Relaxed point defects in MnFe4Si3 (Amm2)

Each is one defect in a periodic cell, named by the atoms that it adds and removes. Nearby atoms may have rearranged, and its site needn't be the most stable one. Unless it was free, the lattice is the bulk crystal's, which may come from another functional.

One interstitial B atom (BFe24Mn6Si18, net moment 60.1 μB), relaxed in r2SCAN with the lattice free:
49
Lattice="4.6583 5.829 3.4073 0 -11.6581 0 13.9969 0 -0.0299" pbc="T T T"
Si 11.661 -5.853 0.016
Si 2.32 -5.853 0.062
Si 6.968 -5.853 0.052
Fe 10.486 -7.816 0.749
Fe 12.828 -7.827 0.749
Fe 10.486 -3.889 0.749
Fe 12.828 -3.878 0.749
Fe 1.157 -7.812 0.78
Fe 3.498 -7.818 0.781
Fe 5.821 -7.84 0.757
Fe 8.16 -7.822 0.75
Fe 1.157 -3.893 0.78
Fe 3.498 -3.887 0.781
Fe 5.821 -3.865 0.757
Fe 8.16 -3.883 0.75
B 12.759 -0.024 0.761
Si 4.677 -5.853 1.369
Si 9.326 -5.853 1.38
Si 13.972 -5.853 1.362
Fe 11.627 -1.456 1.587
Fe 2.312 -1.392 1.564
Fe 6.992 -1.38 1.576
Fe 2.312 1.345 1.564
Fe 6.992 1.332 1.576
Fe 11.627 1.408 1.587
Si 9.313 -2.35 2.148
Si 13.986 -2.341 2.131
Si 9.313 2.303 2.148
Si 13.986 2.294 2.131
Si 4.662 -2.329 2.157
Si 4.662 2.282 2.157
Fe 11.657 -5.853 2.417
Fe 4.654 -0.024 2.428
Fe 9.302 -0.024 2.393
Fe 13.967 -0.024 2.397
Fe 6.984 -5.853 2.459
Fe 16.311 -5.853 2.463
Si 11.648 -3.569 2.81
Si 6.994 -3.534 2.805
Si 16.306 -3.518 2.783
Si 6.994 3.487 2.805
Si 11.648 3.522 2.81
Si 16.306 3.471 2.783
Mn 4.694 -4.467 3.346
Mn 4.694 4.42 3.346
Mn 9.307 -4.518 3.384
Mn 13.989 -4.513 3.376
Mn 9.307 4.47 3.384
Mn 13.989 4.466 3.376
